Relaxed surfaces of Mg2PN3 (Cmc21)

Miller indices refer to the conventional cell with roughly a = 9.7 Å, b = 5.6 Å, c = 4.7 Å. A slab's termination, or an adsorbate's site, needn't be the most stable one. Unless it was free, the lattice is the bulk crystal's, which may come from another functional.

A (112) slab (20 Mg, 30 N and 10 P atoms), relaxed in r2SCAN+rVV10 with the first 21 atoms held:
60
Lattice="5.6172 0 0 -0.0577 10.8326 0 0 0 24.5148" pbc="T T F"
N 4.519 9.342 10.413
P 3.739 7.956 10.705
Mg 4.716 2.623 10.785
N 2.157 8.105 11.008
P 1.879 1.114 11.391
N 1.106 2.606 11.428
Mg 0.901 6.54 11.506
N 3.46 1.257 11.696
N 4.511 7.053 11.895
Mg 3.774 5.102 12.197
Mg 4.623 10.495 12.209
N 1.098 0.02 12.292
N 1.739 4.943 12.529
P 0.959 3.557 12.821
Mg 1.879 9.057 12.9
N 4.994 3.706 13.124
P 4.658 7.547 13.507
N 3.886 9.04 13.544
Mg 3.738 2.141 13.622
N 0.623 7.691 13.812
N 1.731 2.654 14.01
N 1.066 0.458 7.273
N 3.342 9.909 7.532
P 1.802 9.959 7.533
Mg 0.748 4.467 7.611
N 4.443 4.953 7.632
Mg 3.723 3.105 8.077
Mg 4.619 8.524 8.066
N 0.971 8.708 8.051
N 1.742 2.901 8.303
P 0.92 1.509 8.52
N 4.995 1.758 8.921
Mg 1.859 7.148 8.928
P 4.599 5.465 9.163
Mg 3.775 0.175 9.298
N 3.877 7.014 9.288
N 0.635 5.635 9.487
N 1.723 0.632 9.781
Mg 1.855 4.049 10.15
N 3.867 4.448 10.209
Mg 0.914 9.576 10.204
Mg 1.021 0.688 14.25
Mg 1.891 6.109 14.278
N 3.887 6.458 14.4
N 4.605 0.529 14.632
P 3.826 9.938 15.012
Mg 4.661 4.677 15.167
N 2.178 10.121 15.233
P 1.962 3.118 15.647
N 1.233 4.632 15.67
Mg 0.832 8.6 15.73
N 3.532 3.121 15.845
Mg 4.903 1.816 16.225
N 4.534 9.177 16.239
Mg 3.778 7.26 16.492
N 1.187 2.026 16.554
N 1.79 7.05 16.692
Mg 2.221 0.421 16.84
P 0.826 5.83 16.754
N 4.959 5.759 17.12

A (120) slab (32 Mg, 48 N and 16 P atoms), relaxed in r2SCAN+rVV10:
96
Lattice="4.6949 0 0 0 20.229 0 0 0 26.6792" pbc="T T F"
N 2.933 19.215 7.204
P 4.368 19.035 7.77
Mg 2.289 17.435 7.863
N 0.278 17.586 7.865
Mg 4.656 2.04 8.461
N 0.279 0.05 8.576
N 2.589 2.266 8.602
N 2.94 13.762 8.576
Mg 2.321 0.252 8.676
P 4.378 13.562 9.146
Mg 2.291 11.96 9.244
N 0.266 12.101 9.234
N 2.581 4.904 9.384
Mg 4.649 5.14 9.384
P 2.266 3.363 9.724
Mg 0.006 16.799 9.713
N 2.602 16.998 9.913
N 0.582 3.274 10.031
N 2.933 8.402 9.972
N 0.296 14.785 9.968
Mg 2.334 14.967 10.102
Mg 2.316 6.516 10.576
N 0.271 6.739 10.596
P 4.358 8.201 10.551
Mg 0.033 19.913 10.617
N 2.609 19.647 10.656
P 2.274 18.117 11.042
Mg 0.002 11.358 11.112
N 2.94 2.921 11.238
N 2.597 11.553 11.303
N 0.609 18.027 11.348
N 0.296 9.356 11.427
P 4.597 2.83 11.515
Mg 2.326 9.535 11.563
Mg 2.377 1.038 11.949
N 0.256 1.291 11.876
N 2.622 14.179 12.034
Mg 0.036 14.443 11.991
P 2.273 12.657 12.444
Mg 0.033 5.93 12.526
N 2.961 17.696 12.531
N 0.258 3.904 12.677
N 2.609 6.146 12.683
N 0.609 12.576 12.749
P 4.628 17.611 12.829
Mg 2.378 4.079 12.883
Mg 2.381 15.819 13.223
N 0.274 16.07 13.204
N 2.622 8.758 13.475
Mg 0.033 9.009 13.456
Mg 0.03 0.52 13.796
P 2.28 7.218 13.85
N 2.956 12.252 13.93
N 2.605 0.695 14.002
N 0.261 18.683 13.996
N 0.614 7.133 14.148
P 4.621 12.171 14.235
Mg 2.38 18.898 14.153
N 0.274 10.649 14.646
Mg 0.03 3.561 14.731
Mg 2.384 10.385 14.688
N 2.603 3.308 14.803
Mg 4.673 15.293 15.116
P 2.25 1.77 15.165
N 2.956 6.801 15.331
N 2.644 15.472 15.252
N 0.593 1.678 15.442
N 0.249 13.276 15.376
P 4.621 6.712 15.637
Mg 2.349 13.47 15.567
N 0.262 5.181 16.023
Mg 2.381 4.915 16.062
P 2.01 16.627 16.128
N 2.618 18.089 16.083
Mg 4.663 18.312 16.104
N 2.93 1.326 16.648
Mg 4.682 9.861 16.577
N 2.644 10.043 16.712
N 0.586 16.426 16.707
N 0.254 7.83 16.766
P 4.614 1.236 16.955
Mg 2.353 8.029 16.966
Mg 2.302 19.688 17.295
N 0.233 19.924 17.295
N 2.613 12.727 17.445
Mg 4.639 12.868 17.435
P 2.031 11.266 17.534
Mg 4.668 4.348 18.004
N 0.241 2.334 18.077
N 2.627 4.549 18.104
N 0.593 11.067 18.104
Mg 2.308 2.559 18.218
N 2.625 7.243 18.814
Mg 4.636 7.393 18.816
P 2.021 5.793 18.91
N 0.586 5.613 19.476

A (001) slab (12 Mg, 18 N and 6 P atoms), relaxed in r2SCAN+rVV10 with the first 12 atoms held:
36
Lattice="5.6172 0 0 -2.7797 4.8812 0 0 0 26.7378" pbc="T T F"
P 0.959 1.649 11.855
Mg 3.738 3.273 11.963
Mg 0.994 4.868 11.963
N 1.739 0.274 12.192
N -0.623 1.647 12.192
N 1.731 2.978 12.535
P 1.879 3.232 14.202
Mg 1.844 0.013 14.31
Mg -0.901 1.609 14.31
N 3.46 3.235 14.54
N 1.098 4.608 14.54
N 1.106 1.903 14.883
P 0.93 1.6 7.048
Mg 3.732 0.013 7.486
N 1.725 0.238 7.539
N -0.646 1.617 7.539
Mg -1.836 3.249 7.486
N 1.732 2.98 7.791
P 1.868 3.214 9.483
Mg 1.827 0.029 9.685
Mg -0.879 1.602 9.685
N 3.459 3.226 9.815
N 1.092 4.602 9.815
N 1.108 1.906 10.181
P 0.963 1.656 16.553
Mg 3.776 0.002 16.743
Mg -1.867 3.283 16.743
N 1.74 0.285 16.866
N -0.614 1.653 16.866
N 1.732 2.979 17.177
P 1.859 3.198 18.901
Mg 1.851 0.075 19.112
Mg -0.85 1.646 19.112
N 3.479 3.274 19.058
N 1.123 4.644 19.058
N 1.13 1.945 19.578

A (130) slab (24 Mg, 36 N and 12 P atoms), relaxed in r2SCAN+rVV10:
72
Lattice="4.6949 0 0 0 14.8398 0 0 0 26.0318" pbc="T T F"
N 2.932 14.095 7.233
P 4.368 13.975 7.813
Mg 2.291 12.387 8.07
N 0.278 12.542 8.054
Mg 4.657 2.425 8.18
N 2.589 2.663 8.298
N 0.279 0.454 8.49
Mg 2.321 0.666 8.57
N 2.581 5.364 8.819
Mg 4.651 5.601 8.795
N 2.933 8.914 9.071
P 2.267 3.865 9.309
N 0.583 3.804 9.625
P 4.359 8.767 9.664
Mg 2.317 7.09 9.842
N 0.27 7.313 9.842
Mg 0.004 11.976 9.98
N 2.601 12.181 10.153
N 0.298 9.994 10.432
N 2.611 0.045 10.625
Mg 0.032 0.304 10.559
Mg 2.327 10.19 10.551
N 2.941 3.572 10.858
P 4.598 3.509 11.145
P 2.275 13.404 11.167
N 0.61 13.348 11.481
N 0.257 2.016 11.661
Mg 2.377 1.773 11.76
Mg 0.032 6.686 11.837
N 2.61 6.912 11.974
N 0.258 4.69 12.197
Mg 2.377 4.881 12.384
N 2.624 9.582 12.523
Mg 0.034 9.83 12.479
N 2.962 13.128 12.687
P 2.281 8.085 13.038
P 4.629 13.068 12.994
N 0.615 8.025 13.345
N 0.276 11.571 13.508
Mg 0.03 1.432 13.647
Mg 2.381 11.323 13.553
N 2.606 1.623 13.835
N 0.262 14.241 14.058
Mg 2.379 14.467 14.195
Mg 0.03 4.54 14.272
N 2.604 4.297 14.37
N 2.958 7.805 14.551
P 2.25 2.804 14.887
P 4.622 7.749 14.865
N 0.594 2.741 15.174
N 0.264 6.268 15.407
Mg 2.38 6.009 15.472
Mg 4.675 10.963 15.481
N 2.646 11.158 15.6
N 0.254 8.972 15.879
Mg 2.351 9.177 16.052
N 2.618 13.84 16.19
Mg 4.664 14.063 16.189
N 2.93 2.509 16.407
P 2.011 12.386 16.368
P 4.614 2.448 16.723
N 0.586 12.239 16.961
Mg 2.303 0.712 17.237
N 0.234 0.949 17.213
Mg 4.669 5.647 17.461
N 2.627 5.859 17.542
N 0.241 3.65 17.734
Mg 2.309 3.888 17.852
N 2.626 8.611 17.978
Mg 4.639 8.766 17.962
P 2.021 7.178 18.219
N 0.585 7.058 18.798

A (113) slab (28 Mg, 42 N and 14 P atoms), relaxed in r2SCAN+rVV10 with the first 33 atoms held:
84
Lattice="5.6172 0 0 2.722 15.3777 0 0 0 24.5335" pbc="T T F"
P 1.821 9.055 10.315
N 1.739 1.962 10.478
P 0.959 0.549 10.577
N 3.403 9.155 10.637
N 6.666 10.528 10.557
N 4.994 0.654 10.898
Mg 4.623 7.504 10.925
N 6.658 7.848 11.056
Mg 6.46 14.414 11.175
Mg 1.879 5.985 11.412
N 4.453 14.869 11.631
Mg 3.716 12.895 11.662
P 4.658 4.407 11.805
N 3.886 5.88 12.047
N 7.299 12.691 11.969
N 6.24 4.507 12.127
P 6.518 11.278 12.067
Mg 1.844 2.856 12.416
N 4.937 11.384 12.388
N 3.878 3.2 12.547
Mg 3.68 9.766 12.666
Mg 4.716 1.337 12.903
N 7.291 10.221 13.121
Mg 6.553 8.247 13.153
P 4.601 15.136 13.295
N 1.106 1.232 13.538
N 4.519 8.043 13.459
P 3.739 6.63 13.557
N 6.182 15.237 13.618
N 2.157 6.736 13.878
Mg 7.403 13.586 13.906
N 3.82 13.929 14.037
Mg 6.518 5.118 14.156
N 4.389 13.556 7.14
Mg 3.826 11.661 7.274
N 7.483 11.136 7.465
N 3.91 4.342 7.627
N 0.584 2.882 7.676
P 4.661 2.953 7.693
P 6.541 9.996 7.843
Mg 1.841 1.381 7.939
N 4.97 9.966 7.871
N 3.811 1.656 8.031
Mg 3.735 8.412 8.399
Mg 7.423 15.272 8.522
N 1.646 8.707 8.603
P 4.616 13.722 8.709
Mg 6.497 6.743 8.82
P 3.722 5.194 9.007
N 4.498 6.649 8.968
N 3.808 15.189 9.072
N 6.173 13.837 9.194
Mg 7.409 12.247 9.35
N 2.171 5.366 9.437
N 3.825 12.499 9.548
Mg 0.966 3.707 9.587
Mg 4.635 10.722 10.047
N 4.523 4.162 10.132
Mg 3.759 2.184 10.262
Mg 4.614 12.054 14.389
Mg 3.797 3.601 14.644
N 4.508 5.56 14.579
P 7.361 10.433 14.815
N 1.723 3.401 15.013
N 6.603 11.938 14.995
P 1.049 1.909 15.125
N 3.336 10.594 15.195
N 5.022 2.015 15.38
Mg 4.599 8.84 15.459
N 6.594 9.238 15.485
Mg 3.686 0.478 15.666
Mg 1.9 7.479 15.958
Mg 3.717 14.507 16.143
N 1.779 0.975 16.21
P 4.667 5.947 16.299
N 7.337 14.071 16.368
N 6.277 5.943 16.503
N 3.85 7.3 16.533
P 6.398 12.783 16.468
Mg 2.094 4.64 16.699
N 4.845 12.866 16.788
Mg 3.279 11.665 16.911
N 4.01 4.582 16.959
Mg 5.149 3.056 17.056
